Relaxed structures: Fm-3m MgSe(100) on F-43m SiGe(110)

3 cells of MgSe(100) on 2 of SiGe(110), with [011] along [1-10]; the film is strained by +1.5% and −4.3% in the plane and +1.0% along its normal. The learned potential PET-MAD placed the film on the substrate, for up to three pairs of terminations. DFT then relaxed up to 6 Å on each side of the interface, with the rest of the substrate held and the rest of the film rigid, and the same atoms of each slab alone.

The interface (24 Ge, 4 H, 21 Mg, 21 Se and 24 Si atoms), relaxed in r2SCAN+rVV10:
94
Lattice="3.9106 0 0 0 11.061 0 0 0 56" pbc="T T F"
H 0.014 0.519 7.004
H 1.962 3.64 6.974
H 0.014 6.05 7.004
H 1.962 9.171 6.974
Si 0.007 1.399 8.211
Ge 1.963 2.748 8.227
Si 0.007 6.929 8.211
Ge 1.963 8.278 8.227
Ge 0.007 0.002 10.147
Si 1.961 4.153 10.146
Ge 0.007 5.533 10.147
Si 1.961 9.684 10.146
Si 0.003 1.384 12.099
Ge 1.959 2.766 12.101
Si 0.003 6.914 12.099
Ge 1.959 8.297 12.101
Ge 0 0 14.055
Si 1.955 4.148 14.055
Ge 0 5.53 14.055
Si 1.955 9.678 14.055
Si 0 1.383 16.01
Ge 1.955 2.765 16.01
Si 0 6.913 16.01
Ge 1.955 8.296 16.01
Ge 0 0 17.966
Si 1.955 4.148 17.966
Ge 0 5.53 17.966
Si 1.955 9.678 17.966
Si 0 1.383 19.921
Ge 1.955 2.765 19.921
Si 0 6.913 19.921
Ge 1.955 8.296 19.921
Ge 0 0 21.876
Si 1.955 4.148 21.876
Ge 0 5.53 21.876
Si 1.955 9.678 21.876
Si 0 1.383 23.832
Ge 1.955 2.765 23.832
Si 0 6.913 23.832
Ge 1.955 8.296 23.832
Ge 0 0.002 25.803
Si 1.955 4.127 25.782
Ge 0 5.497 25.758
Si 1.955 9.67 25.812
Ge 1.955 2.692 27.745
Si 3.91 6.87 27.683
Si 0 1.318 27.811
Ge 1.955 8.238 27.763
Si 1.955 4.499 29.253
Si 1.954 9.727 29.625
Ge 3.91 0.039 29.815
Ge 3.91 5.722 29.825
Se 1.954 8.784 31.889
Mg 3.909 6.883 32.287
Mg 3.909 10.81 32.497
Se 1.953 1.518 32.754
Se 1.954 5.08 32.768
Mg 3.909 3.281 32.91
Se 3.908 7.017 35.294
Se 3.908 10.574 35.307
Mg 1.953 1.423 35.374
Mg 1.953 5.123 35.391
Mg 1.953 8.781 35.541
Se 3.908 3.272 35.557
Se 1.953 1.427 38.18
Mg 3.909 3.271 38.18
Se 1.953 5.114 38.18
Mg 3.909 6.958 38.18
Se 1.953 8.801 38.18
Mg 3.909 10.645 38.18
Mg 1.953 1.427 40.932
Se 3.909 3.271 40.932
Mg 1.953 5.114 40.932
Se 3.909 6.958 40.932
Mg 1.953 8.801 40.932
Se 3.909 10.645 40.932
Se 1.953 1.427 43.684
Mg 3.909 3.271 43.684
Se 1.953 5.114 43.684
Mg 3.909 6.958 43.684
Se 1.953 8.801 43.684
Mg 3.909 10.645 43.684
Se 3.908 3.267 46.393
Se 3.908 6.954 46.393
Se 3.908 10.641 46.393
Mg 1.954 1.426 46.506
Mg 1.954 5.113 46.506
Mg 1.954 8.8 46.506
Mg 3.906 3.269 49.037
Mg 3.906 6.956 49.037
Mg 3.906 10.643 49.037
Se 1.951 1.424 49.26
Se 1.951 5.111 49.26
Se 1.951 8.798 49.26

The strained slab of Fm-3m MgSe(100) alone (21 Mg and 21 Se atoms), relaxed in r2SCAN+rVV10:
42
Lattice="3.9106 0 0 0 11.061 0 0 0 30.24" pbc="T T F"
Se 1.948 1.083 6.768
Se 1.948 4.77 6.769
Se 1.948 8.457 6.769
Mg 3.903 2.927 7.015
Mg 3.903 6.614 7.015
Mg 3.903 10.301 7.015
Mg 1.948 1.083 9.545
Mg 1.948 4.771 9.546
Mg 1.948 8.457 9.546
Se 3.903 2.927 9.645
Se 3.903 6.614 9.645
Se 3.903 10.301 9.645
Se 1.949 1.085 12.368
Mg 3.904 2.928 12.368
Se 1.949 4.772 12.368
Mg 3.904 6.615 12.368
Se 1.949 8.459 12.368
Mg 3.904 10.302 12.368
Mg 1.949 1.085 15.119
Se 3.904 2.928 15.119
Mg 1.949 4.772 15.119
Se 3.904 6.615 15.119
Mg 1.949 8.459 15.119
Se 3.904 10.302 15.119
Se 1.949 1.085 17.871
Mg 3.904 2.928 17.871
Se 1.949 4.772 17.871
Mg 3.904 6.615 17.871
Se 1.949 8.459 17.871
Mg 3.904 10.302 17.871
Se 3.904 2.925 20.58
Se 3.904 6.612 20.58
Se 3.904 10.299 20.58
Mg 1.949 1.084 20.693
Mg 1.949 4.771 20.693
Mg 1.949 8.458 20.693
Mg 3.902 2.927 23.224
Mg 3.902 6.614 23.224
Mg 3.902 10.301 23.224
Se 1.947 1.081 23.448
Se 1.947 4.769 23.448
Se 1.947 8.456 23.448
